Relaxed structures: LaNi2O4

In LaNi2O4, one La atom in 4 was replaced by Mg, Y or Ba. All runs used one cell of 28 atoms, in which the atoms and the lattice relaxed.

LaNi2O4 (C2/c), spin-polarized, relaxed in r2SCAN+rVV10:
{"group": "C2/c", "cell": {"a": 8.151, "b": 9.68, "c": 5.766, "beta": 134.97}, "sites": [["La", "4e", 0, 0.375, 0.75], ["Ni", "4a", 0, 0, 0], ["Ni", "4d", 0.25, 0.25, 0.5], ["O", "8f", 0.141, 0.1723, 0.1178], ["O", "8f", 0.2268, 0.4223, 0.3353]]}

Mg substituting for La in LaNi2O4 (C2/c), 1 in 4, spin-polarized, relaxed in r2SCAN:
{"group": "C2", "cell": {"a": 8.033, "b": 9.611, "c": 8.068, "beta": 90.23}, "sites": [["La", "2b", 0, 0.4984, 0.5], ["La", "4c", 0.2392, 0.2491, 0.2364], ["Mg", "2a", 0, 0.9797, 0], ["Ni", "4c", 0.1095, 0.8738, 0.3766], ["Ni", "4c", 0.1165, 0.6263, 0.1172], ["Ni", "4c", 0.1321, 0.1246, 0.6354], ["Ni", "4c", 0.1459, 0.3794, 0.8743], ["O", "4c", 0.0268, 0.7007, 0.3118], ["O", "4c", 0.0508, 0.4544, 0.199], ["O", "4c", 0.0649, 0.958, 0.735], ["O", "4c", 0.0652, 0.2068, 0.8194], ["O", "4c", 0.1655, 0.803, 0.0451], ["O", "4c", 0.1946, 0.0437, 0.4432], ["O", "4c", 0.1957, 0.2944, 0.5362], ["O", "4c", 0.2362, 0.5464, 0.945]]}

Mg substituting for La in LaNi2O4 (C2/c), 1 in 4, spin-polarized, relaxed in PBEsol (doubtful: it relaxed to a cell whose proportions differ from the given one's by over 8%):
{"group": "C2", "cell": {"a": 7.967, "b": 9.581, "c": 8.0, "beta": 90.21}, "sites": [["La", "2b", 0, 0.499, 0.5], ["La", "4c", 0.2397, 0.2486, 0.2374], ["Mg", "2a", 0, 0.984, 0], ["Ni", "4c", 0.1142, 0.8749, 0.3733], ["Ni", "4c", 0.121, 0.6258, 0.1208], ["Ni", "4c", 0.131, 0.1243, 0.6359], ["Ni", "4c", 0.1428, 0.3785, 0.8752], ["O", "4c", 0.0289, 0.7024, 0.3121], ["O", "4c", 0.054, 0.4547, 0.2027], ["O", "4c", 0.0583, 0.2069, 0.8231], ["O", "4c", 0.0635, 0.9585, 0.7343], ["O", "4c", 0.1668, 0.8011, 0.043], ["O", "4c", 0.1936, 0.294, 0.5382], ["O", "4c", 0.1997, 0.0441, 0.4405], ["O", "4c", 0.2358, 0.5447, 0.9459]]}

Mg substituting for La in LaNi2O4 (C2/c), 1 in 4, spin-polarized, relaxed in HISS:
{"group": "C2", "cell": {"a": 8.043, "b": 9.53, "c": 8.047, "beta": 90.58}, "sites": [["La", "2a", 0, 0.0001, 0], ["La", "4c", 0.2427, 0.2511, 0.2609], ["Mg", "2b", 0, 0.5218, 0.5], ["Ni", "4c", 0.1086, 0.6258, 0.1221], ["Ni", "4c", 0.1156, 0.8721, 0.3867], ["Ni", "4c", 0.1287, 0.3749, 0.8621], ["Ni", "4c", 0.133, 0.123, 0.6162], ["O", "4c", 0.0316, 0.7985, 0.188], ["O", "4c", 0.0574, 0.0462, 0.2998], ["O", "4c", 0.0586, 0.2989, 0.6763], ["O", "4c", 0.0645, 0.5429, 0.7707], ["O", "4c", 0.1704, 0.6954, 0.4597], ["O", "4c", 0.1928, 0.4538, 0.0544], ["O", "4c", 0.1928, 0.2029, 0.953], ["O", "4c", 0.2248, 0.9533, 0.5612]]}

Y substituting for La in LaNi2O4 (C2/c), 1 in 4, spin-polarized, relaxed in r2SCAN:
{"group": "C2", "cell": {"a": 8.101, "b": 9.645, "c": 8.11, "beta": 90.11}, "sites": [["La", "2a", 0, 0.9995, 0], ["La", "4c", 0.2456, 0.2497, 0.2521], ["Ni", "4c", 0.1219, 0.8741, 0.3796], ["Ni", "4c", 0.124, 0.6253, 0.1293], ["Ni", "4c", 0.1259, 0.3766, 0.8665], ["Ni", "4c", 0.1354, 0.1242, 0.6225], ["O", "4c", 0.0401, 0.7982, 0.1867], ["O", "4c", 0.0482, 0.2996, 0.6718], ["O", "4c", 0.0605, 0.0476, 0.2989], ["O", "4c", 0.063, 0.5463, 0.7774], ["O", "4c", 0.1725, 0.6987, 0.4607], ["O", "4c", 0.184, 0.2037, 0.9538], ["O", "4c", 0.2037, 0.4537, 0.0622], ["O", "4c", 0.2231, 0.9526, 0.5635], ["Y", "2b", 0, 0.4996, 0.5]]}

Y substituting for La in LaNi2O4 (C2/c), 1 in 4, spin-polarized, relaxed in PBEsol (doubtful: it relaxed to a cell whose proportions differ from the given one's by over 8%):
{"group": "C2", "cell": {"a": 8.045, "b": 9.588, "c": 8.058, "beta": 90.18}, "sites": [["La", "2a", 0, 0, 0], ["La", "4c", 0.2443, 0.2501, 0.2532], ["Ni", "4c", 0.12, 0.8734, 0.3785], ["Ni", "4c", 0.1209, 0.6259, 0.1261], ["Ni", "4c", 0.128, 0.3766, 0.8665], ["Ni", "4c", 0.1343, 0.1241, 0.6218], ["O", "4c", 0.0347, 0.797, 0.1868], ["O", "4c", 0.0487, 0.2989, 0.6736], ["O", "4c", 0.0578, 0.0462, 0.2956], ["O", "4c", 0.0631, 0.5453, 0.7766], ["O", "4c", 0.1731, 0.6987, 0.4601], ["O", "4c", 0.1877, 0.2054, 0.9568], ["O", "4c", 0.2045, 0.4552, 0.0603], ["O", "4c", 0.223, 0.9531, 0.5609], ["Y", "2b", 0, 0.5, 0.5]]}

Y substituting for La in LaNi2O4 (C2/c), 1 in 4, spin-polarized, relaxed in HSE06:
{"group": "C2", "cell": {"a": 8.105, "b": 9.594, "c": 8.116, "beta": 90.11}, "sites": [["La", "2a", 0, 0.997, 0], ["La", "4c", 0.247, 0.2478, 0.2495], ["Ni", "4c", 0.116, 0.8746, 0.3887], ["Ni", "4c", 0.117, 0.3763, 0.8759], ["Ni", "4c", 0.1322, 0.6257, 0.1359], ["Ni", "4c", 0.1418, 0.1251, 0.6281], ["O", "4c", 0.0439, 0.7994, 0.1921], ["O", "4c", 0.0513, 0.3, 0.6761], ["O", "4c", 0.0574, 0.0487, 0.3039], ["O", "4c", 0.0587, 0.5462, 0.7803], ["O", "4c", 0.1721, 0.6991, 0.4659], ["O", "4c", 0.1806, 0.203, 0.9568], ["O", "4c", 0.208, 0.4535, 0.0639], ["O", "4c", 0.2249, 0.9529, 0.5669], ["Y", "2b", 0, 0.4984, 0.5]]}

Y substituting for La in LaNi2O4 (C2/c), 1 in 4, spin-polarized, relaxed in HISS (doubtful: the cells may be in different spin or electronic states, so their differences needn't come from the stated change):
{"group": "C2", "cell": {"a": 8.139, "b": 9.61, "c": 8.106, "beta": 90.2}, "sites": [["La", "2b", 0, 0.5029, 0.5], ["La", "4c", 0.2481, 0.7503, 0.7477], ["Ni", "4c", 0.1205, 0.8765, 0.3709], ["Ni", "4c", 0.1242, 0.6229, 0.1161], ["Ni", "4c", 0.1267, 0.1267, 0.6404], ["Ni", "4c", 0.1353, 0.3739, 0.8799], ["O", "4c", 0.046, 0.6962, 0.315], ["O", "4c", 0.0482, 0.1979, 0.8341], ["O", "4c", 0.0629, 0.4442, 0.1899], ["O", "4c", 0.0719, 0.9549, 0.7229], ["O", "4c", 0.1746, 0.3031, 0.5614], ["O", "4c", 0.1746, 0.8023, 0.0373], ["O", "4c", 0.1936, 0.0553, 0.4423], ["O", "4c", 0.2233, 0.5457, 0.925], ["Y", "2a", 0, 0.9973, 0]]}

Ba substituting for La in LaNi2O4 (C2/c), 1 in 4, spin-polarized, relaxed in r2SCAN:
{"group": "C2", "cell": {"a": 8.361, "b": 9.635, "c": 8.313, "beta": 90.45}, "sites": [["Ba", "2b", 0, 0.5009, 0.5], ["La", "2a", 0, 0.0001, 0], ["La", "4c", 0.2421, 0.7486, 0.7489], ["Ni", "4c", 0.1039, 0.129, 0.6255], ["Ni", "4c", 0.1139, 0.3712, 0.8932], ["Ni", "4c", 0.1327, 0.6221, 0.1225], ["Ni", "4c", 0.1364, 0.8775, 0.3709], ["O", "4c", 0.0257, 0.2948, 0.7073], ["O", "4c", 0.0589, 0.7955, 0.1892], ["O", "4c", 0.0597, 0.5486, 0.8194], ["O", "4c", 0.0742, 0.0465, 0.2836], ["O", "4c", 0.1803, 0.9563, 0.5613], ["O", "4c", 0.1825, 0.1985, 0.9628], ["O", "4c", 0.2141, 0.7116, 0.458], ["O", "4c", 0.2159, 0.4491, 0.0708]]}

Ba substituting for La in LaNi2O4 (C2/c), 1 in 4, spin-polarized, relaxed in r2SCAN+rVV10:
{"group": "C2", "cell": {"a": 8.318, "b": 9.625, "c": 8.268, "beta": 90.46}, "sites": [["Ba", "2b", 0, 0.5008, 0.5], ["La", "2a", 0, 0.0002, 0], ["La", "4c", 0.2414, 0.7485, 0.7488], ["Ni", "4c", 0.1042, 0.1289, 0.6258], ["Ni", "4c", 0.1141, 0.3713, 0.8932], ["Ni", "4c", 0.1328, 0.6223, 0.1223], ["Ni", "4c", 0.1364, 0.8775, 0.3707], ["O", "4c", 0.0259, 0.295, 0.7066], ["O", "4c", 0.0587, 0.7958, 0.188], ["O", "4c", 0.0606, 0.5489, 0.8199], ["O", "4c", 0.0751, 0.0468, 0.284], ["O", "4c", 0.1806, 0.9559, 0.5621], ["O", "4c", 0.1818, 0.1986, 0.9632], ["O", "4c", 0.2126, 0.7109, 0.4567], ["O", "4c", 0.2161, 0.4491, 0.0717]]}

Ba substituting for La in LaNi2O4 (C2/c), 1 in 4, spin-polarized, relaxed in HSE06:
{"group": "C2", "cell": {"a": 8.372, "b": 9.602, "c": 8.306, "beta": 90.6}, "sites": [["Ba", "2b", 0, 0.5014, 0.5], ["La", "2a", 0, 0.001, 0], ["La", "4c", 0.2435, 0.7493, 0.7495], ["Ni", "4c", 0.1019, 0.1296, 0.6238], ["Ni", "4c", 0.1138, 0.3708, 0.8945], ["Ni", "4c", 0.1285, 0.6224, 0.1173], ["Ni", "4c", 0.1355, 0.877, 0.3705], ["O", "4c", 0.026, 0.2952, 0.7066], ["O", "4c", 0.0565, 0.7972, 0.1886], ["O", "4c", 0.0621, 0.5489, 0.8197], ["O", "4c", 0.0739, 0.0467, 0.2852], ["O", "4c", 0.1792, 0.9547, 0.5604], ["O", "4c", 0.1827, 0.1976, 0.9637], ["O", "4c", 0.2135, 0.7106, 0.4555], ["O", "4c", 0.2149, 0.4488, 0.071]]}
